Relaxed surfaces of TiAl3W2MnFe5 (I-4m2)

Miller indices refer to the conventional cell with roughly a = 4.1 Å, c = 17.4 Å. A slab's termination, or an adsorbate's site, needn't be the most stable one. Unless it was free, the lattice is the bulk crystal's, which may come from another functional.

A (211) slab (18 Al, 30 Fe, 6 Mn, 6 Ti and 12 W atoms), relaxed in r2SCAN with the first 28 atoms held:
72
Lattice="9.1547 0 0 -2.7499 8.738 0 0 0 25.524" pbc="T T F"
Fe 1.827 7.297 10.713
W 4.588 3.365 10.866
Fe 4.55 8.154 11.014
Al 7.321 4.225 11.168
Fe 0.926 0.291 11.321
W 0.9 5.085 11.471
Mn 3.661 1.152 11.624
Al 3.67 5.957 11.777
Fe 6.396 2.013 11.926
Ti 6.405 6.817 12.079
Fe 0.021 2.888 12.234
Al -0.015 7.678 12.382
Fe 2.744 3.745 12.535
W 2.755 8.55 12.688
Fe 5.467 4.602 12.836
Al 8.238 0.672 12.99
Fe -0.908 5.476 13.143
W 1.817 1.532 13.293
Mn 1.827 6.337 13.446
Al 4.587 2.404 13.599
Fe 4.563 7.198 13.748
Ti 7.321 3.264 13.901
Fe -1.812 8.073 14.056
Al 0.901 4.125 14.204
Fe 3.661 0.192 14.357
W 3.671 4.997 14.51
Fe 6.384 1.049 14.658
Al 6.405 5.857 14.812
Al 8.212 2.565 7.648
Fe 5.476 6.628 7.584
Fe -0.904 7.515 7.868
W 1.854 3.388 8
Al 4.594 4.35 8.073
Mn 1.752 8.258 8.07
Fe 7.414 0.363 8.424
Ti 7.287 5.274 8.444
Fe 0.906 1.294 8.601
Al 0.906 6.053 8.672
Fe 3.625 2.185 8.942
W 3.634 6.944 8.966
Fe 6.398 3.017 9.193
Al 6.417 7.795 9.417
Fe 0.038 3.86 9.488
W 0.023 8.672 9.619
Mn 2.704 4.691 9.783
Al 5.52 0.801 9.905
Fe 5.475 5.57 10.104
Ti 8.217 1.625 10.249
Fe -0.892 6.419 10.406
Al 1.809 2.47 10.591
Fe 0.007 1.931 14.987
W -0.023 6.708 15.122
Mn 2.715 2.794 15.29
Al 2.747 7.599 15.383
Fe 5.49 3.663 15.608
Ti 5.485 8.418 15.7
Fe -0.903 4.487 15.922
Al 1.821 0.526 16.008
Fe 1.845 5.376 16.199
W 4.62 1.456 16.416
Fe 4.532 6.176 16.52
Al 7.3 2.307 16.683
Fe -1.779 7.06 16.775
W 0.929 2.997 16.965
Mn 0.913 7.91 17.078
Fe 6.434 0.03 17.309
Al 3.638 3.989 17.337
Fe -0.126 0.785 17.487
Ti 6.375 5.014 17.462
Fe 2.758 1.77 17.799
Al 0.019 5.744 17.829
W 2.739 6.714 17.971
